Relaxed structures from a DFT study of a free-standing (11-20) film of 8 cation layers cut from wurtzite (P63mc) ZnO; bare

They can include metastable forms, forms that only their symmetry keeps from distorting, and reference structures, such as a clean host or a free molecule. Many lattices were held, and may come from another functional. Learned potentials proposed many of the starting structures, and made any amorphous part.

A film (16 O and 16 Zn atoms), relaxed in r2SCAN+rVV10:
32
Lattice="5.2 0 0 0 5.5957 0 0 0 25.4" pbc="T T F"
O 1.977 1.83 7.025
O 4.577 3.781 7.025
Zn 0.149 2.09 7.269
Zn 2.749 3.522 7.27
Zn 2.611 0.902 8.603
Zn 0.011 4.707 8.604
O 4.584 0.964 8.657
O 1.983 4.644 8.66
Zn 0.015 1.884 10.297
O 1.991 1.85 10.257
Zn 2.615 3.719 10.297
O 4.592 3.753 10.256
Zn 2.606 0.929 11.878
O 4.583 0.943 11.898
Zn 0.006 4.671 11.879
O 1.984 4.657 11.9
Zn 0.002 1.872 13.522
O 1.979 1.858 13.5
Zn 2.602 3.725 13.522
O 4.579 3.74 13.499
Zn 2.603 0.916 15.103
O 4.58 0.951 15.142
O 1.98 4.643 15.143
Zn 0.003 4.678 15.104
O 1.968 1.837 16.742
O 4.568 3.754 16.741
Zn 5.195 1.901 16.796
Zn 2.595 3.69 16.796
Zn 2.734 0.712 18.131
Zn 0.134 4.877 18.131
O 4.562 0.973 18.374
O 1.962 4.617 18.375
